Relaxed crystal structures

Hf2WC3 (P-3m1), relaxed in r2SCAN:
{"group": "P-3m1", "cell": {"a": 3.208, "c": 7.843}, "sites": [["W", "1a", 0, 0, 0], ["C", "2d", "1/3", "2/3", 0.1545], ["Hf", "2d", "2/3", "1/3", 0.3273], ["C", "1b", 0, 0, 0.5]]}

Hf6W2C7 (P-3m1), relaxed in r2SCAN:
{"group": "P-3m1", "cell": {"a": 3.224, "c": 20.723}, "sites": [["C", "1a", 0, 0, 0], ["Hf", "2d", "1/3", "2/3", 0.0651], ["C", "2d", "2/3", "1/3", 0.1306], ["Hf", "2c", 0, 0, 0.1953], ["C", "2d", "1/3", "2/3", 0.2612], ["Hf", "2d", "2/3", "1/3", 0.3247], ["C", "2c", 0, 0, 0.3933], ["W", "2d", "1/3", "2/3", 0.4464]]}

Hf3OsC2 (P-3m1), relaxed in r2SCAN:
{"group": "P-3m1", "cell": {"a": 3.231, "c": 9.488}, "sites": [["Os", "1a", 0, 0, 0], ["Hf", "2d", "1/3", "2/3", 0.2208], ["C", "2d", "2/3", "1/3", 0.3547], ["Hf", "1b", 0, 0, 0.5]]}

Hf6Re2C7 (P-3m1), no spin, relaxed in r2SCAN:
{"group": "P-3m1", "cell": {"a": 3.221, "c": 20.559}, "sites": [["C", "1a", 0, 0, 0], ["Hf", "2d", "1/3", "2/3", 0.0658], ["C", "2d", "2/3", "1/3", 0.1316], ["Hf", "2c", 0, 0, 0.1972], ["C", "2d", "1/3", "2/3", 0.2632], ["Hf", "2d", "2/3", "1/3", 0.3276], ["C", "2c", 0, 0, 0.3967], ["Re", "2d", "1/3", "2/3", 0.4448]]}

W8Re3C6 (P-3m1), relaxed in r2SCAN:
{"group": "P-3m1", "cell": {"a": 2.876, "c": 28.312}, "sites": [["Re", "1a", 0, 0, 0], ["W", "2d", "1/3", "2/3", 0.0797], ["C", "2d", "2/3", "1/3", 0.1291], ["W", "2d", "1/3", "2/3", 0.1801], ["C", "2d", "2/3", "1/3", 0.2302], ["W", "2d", "1/3", "2/3", 0.2808], ["C", "2d", "2/3", "1/3", 0.3312], ["W", "2d", "1/3", "2/3", 0.3809], ["Re", "2d", "2/3", "1/3", 0.4633]]}

Hf5C4 (P-3m1), no spin, relaxed in r2SCAN:
{"group": "P-3m1", "cell": {"a": 3.291, "c": 13.285}, "sites": [["Hf", "1a", 0, 0, 0], ["C", "2d", "1/3", "2/3", 0.1014], ["Hf", "2d", "2/3", "1/3", 0.1972], ["C", "2c", 0, 0, 0.3059], ["Hf", "2d", "1/3", "2/3", 0.3945]]}

Hf6C5 (P-3m1), relaxed in r2SCAN:
{"group": "P-3m1", "cell": {"a": 3.292, "c": 15.919}, "sites": [["C", "1a", 0, 0, 0], ["Hf", "2d", "1/3", "2/3", 0.0828], ["C", "2d", "2/3", "1/3", 0.1686], ["Hf", "2c", 0, 0, 0.2478], ["C", "2d", "1/3", "2/3", 0.3388], ["Hf", "2d", "2/3", "1/3", 0.4122]]}

Hf8C7 (P-3m1), no spin, relaxed in r2SCAN:
{"group": "P-3m1", "cell": {"a": 3.288, "c": 21.311}, "sites": [["C", "1a", 0, 0, 0], ["Hf", "2d", "1/3", "2/3", 0.0624], ["C", "2d", "2/3", "1/3", 0.1255], ["Hf", "2c", 0, 0, 0.1871], ["C", "2d", "1/3", "2/3", 0.2515], ["Hf", "2d", "2/3", "1/3", 0.3111], ["C", "2c", 0, 0, 0.3789], ["Hf", "2d", "1/3", "2/3", 0.4345]]}

Hf7W2C8 (P-3m1), no spin, relaxed in r2SCAN:
{"group": "P-3m1", "cell": {"a": 3.224, "c": 23.49}, "sites": [["Hf", "1a", 0, 0, 0], ["C", "2d", "1/3", "2/3", 0.0575], ["Hf", "2d", "2/3", "1/3", 0.1152], ["C", "2c", 0, 0, 0.1725], ["Hf", "2d", "1/3", "2/3", 0.2301], ["C", "2d", "2/3", "1/3", 0.2878], ["Hf", "2c", 0, 0, 0.3441], ["C", "2d", "1/3", "2/3", 0.4045], ["W", "2d", "2/3", "1/3", 0.4509]]}

Hf9C8 (P-3m1), relaxed in r2SCAN:
{"group": "P-3m1", "cell": {"a": 3.289, "c": 23.972}, "sites": [["Hf", "1a", 0, 0, 0], ["C", "2d", "1/3", "2/3", 0.0557], ["Hf", "2d", "2/3", "1/3", 0.1114], ["C", "2c", 0, 0, 0.1674], ["Hf", "2d", "1/3", "2/3", 0.2223], ["C", "2d", "2/3", "1/3", 0.2794], ["Hf", "2c", 0, 0, 0.3323], ["C", "2d", "1/3", "2/3", 0.3927], ["Hf", "2d", "2/3", "1/3", 0.4415]]}

HfC (P-3m1), relaxed in r2SCAN:
{"group": "P-3m1", "cell": {"a": 3.277, "c": 27.219}, "sites": [["C", "1a", 0, 0, 0], ["Hf", "2d", "1/3", "2/3", 0.0491], ["C", "2d", "2/3", "1/3", 0.0986], ["Hf", "2c", 0, 0, 0.1472], ["C", "2d", "1/3", "2/3", 0.1974], ["Hf", "2d", "2/3", "1/3", 0.2453], ["C", "2c", 0, 0, 0.2965], ["Hf", "2d", "1/3", "2/3", 0.3436], ["C", "2d", "2/3", "1/3", 0.3981], ["Hf", "2d", "1/3", "2/3", 0.4508], ["C", "1b", 0, 0, 0.5]]}
